Relaxed structures: F-43m BeTe(110) on P-43m Cu3VSe4(110)

2 cells of BeTe(110) on 1 of Cu3VSe4(110), with [001] along [001]; the film is strained by −1.7% and −1.7% in the plane and +1.1% along its normal. The learned potential PET-MAD placed the film on the substrate, for up to three pairs of terminations. DFT then relaxed up to 6 Å on each side of the interface, with the rest of the substrate held and the rest of the film rigid, and the same atoms of each slab alone.

The interface (20 Be, 18 Cu, 24 Se, 20 Te and 6 V atoms), relaxed in r2SCAN+rVV10:
88
Lattice="5.5464 0 0 0 7.8438 0 0 0 57.6" pbc="T T F"
Se 4.11 0.018 6.895
Cu 3.091 2.006 7.357
Cu 5.542 0.001 8.803
Se 1.463 5.954 8.753
V 2.76 7.822 8.831
Se 1.378 1.976 8.879
Se 4.127 7.818 10.739
Cu 2.793 1.952 10.799
Se 4.128 3.928 10.834
Cu 2.732 5.874 10.768
Se 1.415 2.002 12.75
Cu 0 3.922 12.75
V 2.773 3.922 12.75
Se 1.415 5.842 12.75
Cu 2.773 1.961 14.711
Se 4.131 3.922 14.67
Cu 2.773 5.883 14.711
Se 4.131 0 14.751
Cu 0 0 16.672
V 2.773 0 16.672
Se 1.415 1.92 16.672
Se 1.415 5.923 16.672
Se 4.131 0 18.592
Cu 2.773 1.961 18.633
Cu 2.773 5.883 18.633
Se 4.131 3.922 18.673
Se 1.415 2.002 20.594
Cu 0 3.922 20.594
V 2.773 3.922 20.594
Se 1.415 5.842 20.594
Se 4.131 3.922 22.514
Se 4.131 0 22.595
Cu 2.773 1.961 22.555
Cu 2.773 5.883 22.555
Cu 0 0 24.515
V 2.773 0 24.515
Se 1.415 1.92 24.515
Se 1.415 5.923 24.515
Se 4.128 0.001 26.434
Cu 2.753 1.96 26.48
Se 4.149 3.901 26.524
Cu 2.8 5.865 26.46
V 2.766 3.899 28.419
Se 1.384 5.829 28.388
Se 1.463 2.022 28.471
Cu 5.534 3.894 28.475
Se 4.037 3.862 30.398
Cu 2.366 5.482 30.462
Te 1.06 1.895 32.248
Be 5.14 3.787 32.433
Te 0.94 5.828 32.45
Be 5.388 0.025 32.866
Be 2.232 1.912 34.381
Te 3.699 3.831 34.399
Be 2.303 5.783 34.458
Te 3.661 7.787 34.467
Te 0.917 1.892 36.441
Be 5.045 3.84 36.437
Te 0.913 5.803 36.454
Be 5.061 7.777 36.469
Be 2.279 1.885 38.461
Te 3.684 3.848 38.46
Be 2.279 5.807 38.461
Te 3.684 7.77 38.46
Te 0.911 1.887 40.477
Be 5.052 3.846 40.477
Te 0.911 5.809 40.477
Be 5.052 7.768 40.477
Be 2.279 1.885 42.495
Te 3.684 3.848 42.493
Be 2.279 5.807 42.495
Te 3.684 7.77 42.493
Te 0.911 1.887 44.51
Be 5.052 3.846 44.511
Te 0.911 5.809 44.51
Be 5.052 7.768 44.511
Be 2.292 1.887 46.496
Te 3.696 3.849 46.529
Be 2.292 5.809 46.496
Te 3.696 7.771 46.529
Te 0.913 1.889 48.501
Te 0.913 5.811 48.501
Be 5.041 3.85 48.599
Be 5.041 7.772 48.599
Be 2.699 1.886 50.059
Be 2.699 5.808 50.059
Te 3.815 3.847 50.714
Te 3.815 7.769 50.714

The strained slab of F-43m BeTe(110) alone (20 Be and 20 Te atoms), relaxed in r2SCAN+rVV10:
40
Lattice="5.5464 0 0 0 7.8438 0 0 0 32" pbc="T T F"
Te 1.033 1.879 6.771
Te 1.034 5.801 6.77
Be 5.465 3.839 7.434
Be 5.466 7.761 7.432
Be 2.259 1.882 8.886
Be 2.259 5.805 8.885
Te 3.679 3.843 8.986
Te 3.679 7.765 8.984
Te 0.913 1.878 10.957
Be 5.053 3.839 10.99
Te 0.914 5.8 10.957
Be 5.053 7.761 10.989
Be 2.269 1.873 12.976
Te 3.675 3.836 12.975
Be 2.269 5.795 12.976
Te 3.675 7.758 12.975
Te 0.902 1.875 14.992
Be 5.043 3.834 14.993
Te 0.902 5.797 14.992
Be 5.043 7.756 14.993
Be 2.269 1.873 17.01
Te 3.675 3.836 17.009
Be 2.269 5.795 17.01
Te 3.675 7.758 17.009
Te 0.902 1.875 19.026
Be 5.043 3.834 19.027
Te 0.902 5.797 19.026
Be 5.043 7.756 19.027
Be 2.283 1.876 21.011
Te 3.687 3.837 21.045
Be 2.283 5.798 21.011
Te 3.687 7.759 21.045
Te 0.904 1.877 23.017
Te 0.904 5.799 23.017
Be 5.032 3.838 23.114
Be 5.032 7.76 23.114
Be 2.69 1.875 24.575
Be 2.69 5.797 24.575
Te 3.806 3.836 25.23
Te 3.806 7.758 25.23
